Relaxed structures: P21/c Ag2SiS3(10-1) on R-3 YI3(0001)

2 cells of Ag2SiS3(10-1) on 3 of YI3(0001), with [111] along [10-10]; the film is strained by −1.7% and −2.4% in the plane and +2.6% along its normal. The learned potential PET-MAD placed the film on the substrate, for up to three pairs of terminations. DFT then relaxed up to 6 Å on each side of the interface, with the rest of the substrate held and the rest of the film rigid, and the same atoms of each slab alone.

The interface (48 Ag, 54 I, 72 S, 24 Si and 18 Y atoms), relaxed in r2SCAN+rVV10:
216
Lattice="0 13.0037 0 -11.2615 -6.5019 0 0 0 56" pbc="T T F"
I -8.8 -2.099 7.411
I -5.048 -0.071 7.414
I -8.682 2.163 7.409
I -1.175 2.163 7.409
I -5.046 4.402 7.411
I -8.802 6.431 7.414
I -1.295 6.431 7.414
I -4.929 8.665 7.409
I -1.293 10.904 7.411
Y -3.76 -2.172 9.164
Y -7.514 -0.004 9.171
Y -0.006 -0.004 9.171
Y -7.514 4.33 9.164
Y -0.006 4.33 9.164
Y -3.76 6.497 9.171
I -10.089 -4.336 10.919
I -6.221 -2.105 10.921
I -9.975 -0.069 10.921
I -2.467 -0.069 10.921
I -6.335 2.166 10.919
I -9.975 4.397 10.921
I -2.468 4.397 10.921
I -6.221 6.433 10.921
I -2.581 8.668 10.919
I -8.791 -2.233 14.372
I -4.932 0.005 14.372
I -8.8 2.228 14.372
I -1.292 2.228 14.372
I -5.037 4.269 14.372
I -8.686 6.507 14.372
I -1.178 6.507 14.372
I -5.046 8.73 14.372
I -1.283 10.77 14.372
Y -7.508 -4.335 16.135
Y -3.754 -2.167 16.117
Y -3.754 2.167 16.135
Y -7.508 4.335 16.117
Y 0 4.335 16.117
Y 0 8.669 16.135
I -9.979 -4.269 17.88
I -6.215 -2.228 17.88
I -10.083 -0.005 17.88
I -2.575 -0.005 17.88
I -6.225 2.233 17.88
I -9.969 4.274 17.88
I -2.461 4.274 17.88
I -6.329 6.496 17.88
I -2.471 8.735 17.88
I -5.051 0.061 21.297
I -1.238 2.09 21.344
I -4.895 4.325 21.27
I -8.794 6.577 21.347
I -1.217 6.576 21.315
I -5.014 8.648 21.279
I -8.696 -2.154 21.365
I -8.771 2.134 21.369
I -1.154 10.807 21.356
Y -3.747 2.146 23.036
Y -3.72 6.524 22.992
Y -7.485 0.02 23.105
Y -11.231 2.151 23.143
Y -11.259 6.463 23.104
Y -7.451 8.683 23.067
I -2.54 4.34 24.733
I -6.178 6.511 24.71
I -6.282 -2.158 24.809
I -2.473 0.054 24.815
I -9.943 -4.413 24.883
I -9.913 0.076 24.887
I -6.158 2.117 24.869
I -10.088 4.339 24.905
I -2.45 8.532 24.874
Ag -9.07 7.565 27.542
Ag -3.399 4.062 27.723
S -7.733 5.521 27.901
S -0.82 5.654 27.879
S -6.408 8.824 27.877
S -1.777 2.224 27.96
S -4.284 6.174 28.536
S -9.743 -3.332 28.666
Si -0.587 3.785 28.714
Si -6.359 6.918 28.664
Ag -6.79 -2.889 29.917
Ag -1.151 6.955 29.91
Ag -3.138 2.351 30.129
Ag -8.95 5.629 30.107
Si -4.378 5.997 30.687
Si -9.955 -3.655 30.785
S -0.666 3.692 30.943
S -6.358 6.812 30.89
Ag -7.899 -0.165 31.014
Ag -2.277 9.64 30.988
S -4.588 -2.393 31.135
S -10.19 0.869 31.121
S -2.428 0.231 31.293
S -8.073 3.547 31.299
S -9.972 -5.628 31.502
S -4.304 4.059 31.487
S -2.941 7.227 31.665
S -8.478 -2.539 31.818
S -5.861 0.808 31.994
S -0.233 10.552 31.992
Si -4.154 -0.558 32.078
Si -9.77 2.702 32.076
Ag -6.768 8.696 32.444
Ag -1.201 5.593 32.468
Ag -0.76 0.715 33.112
Ag -6.373 3.957 33.108
Ag -9.588 -0.574 33.262
Ag -3.942 9.133 33.256
Ag -3.479 4.27 33.902
Ag -9.11 7.521 33.902
Si -5.943 0.556 34.179
Si -0.313 10.309 34.179
S -4.235 -0.767 34.269
S -9.866 2.484 34.269
S -1.719 2.598 34.548
S -7.35 5.849 34.548
S -0.321 5.789 34.755
S -5.952 9.04 34.755
S -7.656 -0.394 34.897
S -2.026 9.359 34.897
S -5.568 2.392 35.106
S -11.199 5.643 35.106
S -9.573 -3.512 35.396
S -3.942 6.24 35.396
Si -0.302 3.834 35.471
Si -5.933 7.085 35.471
Ag -2.269 -0.183 35.748
Ag -7.899 3.068 35.748
Ag -6.655 -2.202 36.47
Ag -1.024 7.551 36.47
Ag -3.442 2.435 36.569
Ag -9.073 5.686 36.569
Ag -7.812 0.413 37.286
Ag -2.181 10.166 37.286
Si -9.789 -3.59 37.562
S -0.519 3.751 37.638
Si -4.158 6.163 37.562
S -6.15 7.002 37.638
S -4.514 -2.149 37.917
S -10.145 1.102 37.917
S -2.43 0.632 38.132
S -8.06 3.883 38.132
S -9.766 -5.546 38.278
S -4.135 4.207 38.278
S -8.372 -2.359 38.491
S -2.741 7.393 38.491
S -5.851 1.002 38.763
S -0.22 10.755 38.763
Si -4.141 -0.318 38.854
Si -9.771 2.933 38.854
Ag -0.968 5.727 39.127
Ag -6.598 8.978 39.127
Ag -9.384 -0.474 39.929
Ag -0.567 0.956 39.85
Ag -6.197 4.207 39.85
Ag -3.754 9.279 39.929
Ag -3.343 4.505 40.654
Ag -8.974 7.756 40.654
Si -5.808 0.792 40.931
Si -0.177 10.544 40.931
S -4.099 -0.532 41.021
S -9.73 2.719 41.021
S -1.583 2.833 41.3
S -7.214 6.084 41.3
S -0.185 6.025 41.508
S -5.816 9.276 41.508
S -7.52 -0.159 41.649
S -1.89 9.594 41.649
S -5.432 2.627 41.858
S -11.063 5.878 41.858
S -9.437 -3.277 42.148
S -3.807 6.476 42.148
Si -0.166 4.069 42.223
Si -5.797 7.32 42.223
Ag -2.133 0.052 42.5
Ag -7.764 3.303 42.5
Ag -6.639 -1.974 43.138
Ag -1.009 7.778 43.138
Ag -3.318 2.724 43.309
Ag -8.948 5.975 43.309
Ag -7.734 0.727 43.931
Ag -2.103 10.48 43.931
Si -9.59 -3.445 44.332
Si -3.959 6.308 44.332
S -0.353 3.861 44.406
S -5.984 7.112 44.406
S -4.442 -1.931 44.698
S -10.072 1.319 44.698
S -2.46 0.86 44.925
S -8.091 4.111 44.925
S -9.402 -5.33 45.116
S -3.771 4.423 45.116
S -8.231 -2.148 45.271
S -2.6 7.605 45.271
Ag -0.608 6.095 45.392
Ag -6.239 9.346 45.392
S -5.875 1.208 45.526
S -0.245 10.961 45.526
Si -4.175 -0.085 45.694
Si -9.805 3.166 45.694
Ag -0.349 0.766 46.23
Ag -5.98 4.017 46.23
Ag -8.881 -0.031 46.528
Ag -3.25 9.722 46.528
S -4.318 -0.338 47.837
Si -5.923 1.155 47.765
S -9.949 2.913 47.837
Si -0.292 10.908 47.765
Ag -2.047 0.052 48.472
S -5.288 3.011 48.522
Ag -7.678 3.303 48.472
S -10.919 6.262 48.522
S -7.623 0.347 48.594
S -1.993 10.099 48.594

The strained slab of P21/c Ag2SiS3(10-1) alone (48 Ag, 72 S and 24 Si atoms), relaxed in r2SCAN+rVV10:
144
Lattice="0 13.0037 0 -11.2615 -6.5019 0 0 0 34.56" pbc="T T F"
S -0.795 5.629 6.9
S -6.426 8.881 6.899
S -1.957 2.255 6.978
Ag -3.462 4.138 7.027
S -7.588 5.507 6.978
Ag -9.093 7.39 7.026
S -9.838 -3.43 7.653
Si -0.675 3.749 7.721
S -4.209 6.322 7.653
Si -6.306 7.001 7.72
Ag -6.788 -2.855 8.949
Ag -1.156 6.898 8.949
Ag -3.179 2.324 9.276
Ag -8.81 5.576 9.275
Si -9.994 -3.684 9.797
Si -4.362 6.068 9.797
S -0.704 3.657 9.963
S -6.334 6.908 9.963
Ag -7.902 -0.111 10.082
Ag -2.272 9.644 10.082
S -4.594 -2.407 10.219
S -10.224 0.844 10.218
S -2.418 0.21 10.377
S -8.048 3.462 10.377
S -9.96 -5.642 10.566
S -4.328 4.11 10.566
S -8.519 -2.52 10.787
S -2.888 7.233 10.785
S -5.847 0.798 11.073
S -0.216 10.551 11.073
Si -4.148 -0.577 11.158
Si -9.778 2.674 11.158
Ag -1.17 5.537 11.532
Ag -6.801 8.787 11.532
Ag -0.742 0.705 12.19
Ag -6.372 3.957 12.19
Ag -9.57 -0.629 12.339
Ag -3.94 9.121 12.339
Ag -3.471 4.257 12.981
Ag -9.101 7.508 12.981
S -4.226 -0.78 13.347
Si -5.935 0.543 13.258
S -9.857 2.471 13.347
Si -0.304 10.296 13.258
S -1.71 2.585 13.627
S -7.341 5.836 13.627
S -0.312 5.777 13.834
S -5.943 9.027 13.834
S -7.648 -0.407 13.976
S -2.017 9.346 13.976
S -5.56 2.379 14.185
S -11.19 5.63 14.185
S -9.565 -3.525 14.474
Si -0.293 3.821 14.549
S -3.934 6.228 14.474
Si -5.924 7.072 14.549
Ag -2.26 -0.196 14.826
Ag -7.891 3.055 14.826
Ag -6.647 -2.215 15.548
Ag -1.016 7.538 15.548
Ag -3.433 2.422 15.648
Ag -9.064 5.673 15.648
Ag -7.803 0.4 16.365
Ag -2.172 10.153 16.365
Si -9.78 -3.603 16.64
Si -4.149 6.15 16.64
S -0.51 3.738 16.717
S -6.141 6.989 16.717
S -4.506 -2.162 16.996
S -10.137 1.089 16.996
S -2.421 0.619 17.21
S -8.052 3.87 17.21
S -9.757 -5.559 17.356
S -4.127 4.194 17.356
S -8.364 -2.372 17.57
S -2.733 7.38 17.57
S -5.843 0.99 17.841
S -0.212 10.742 17.841
Si -4.132 -0.331 17.933
Si -9.763 2.92 17.933
Ag -0.959 5.714 18.206
Ag -6.59 8.965 18.206
Ag -0.558 0.943 18.929
Ag -6.189 4.194 18.929
Ag -9.376 -0.487 19.007
Ag -3.745 9.266 19.007
Ag -3.335 4.493 19.733
Ag -8.966 7.743 19.733
Si -5.799 0.779 20.01
Si -0.168 10.531 20.01
S -4.091 -0.544 20.099
S -9.721 2.706 20.099
S -1.575 2.82 20.379
S -7.205 6.071 20.379
S -0.176 6.012 20.586
S -5.807 9.263 20.586
S -7.512 -0.172 20.728
S -1.881 9.581 20.728
S -5.424 2.614 20.937
S -11.054 5.865 20.937
S -9.429 -3.29 21.226
S -3.798 6.463 21.226
Si -0.158 4.056 21.301
Si -5.788 7.307 21.301
Ag -2.124 0.039 21.578
Ag -7.755 3.29 21.578
Ag -6.631 -1.987 22.216
Ag -1 7.765 22.216
Ag -3.309 2.711 22.388
Ag -8.94 5.962 22.388
Ag -7.725 0.714 23.009
Ag -2.094 10.467 23.009
Si -9.581 -3.458 23.41
Si -3.95 6.295 23.41
S -0.345 3.848 23.485
S -5.975 7.099 23.485
S -4.433 -1.944 23.776
S -10.064 1.307 23.776
S -2.451 0.847 24.004
S -8.082 4.098 24.004
S -9.394 -5.343 24.195
S -3.763 4.41 24.195
S -8.222 -2.16 24.349
S -2.591 7.592 24.349
Ag -0.6 6.082 24.47
Ag -6.231 9.333 24.47
S -5.867 1.195 24.605
S -0.236 10.948 24.605
Si -4.166 -0.098 24.773
Si -9.797 3.153 24.773
Ag -0.341 0.753 25.309
Ag -5.972 4.004 25.309
Ag -8.872 -0.044 25.607
Ag -3.242 9.709 25.607
Si -5.914 1.142 26.843
Si -0.283 10.895 26.843
S -4.31 -0.351 26.916
S -9.94 2.9 26.916
Ag -2.038 0.039 27.551
S -5.279 2.999 27.601
Ag -7.669 3.29 27.551
S -10.91 6.25 27.601
S -7.615 0.334 27.672
S -1.984 10.086 27.672
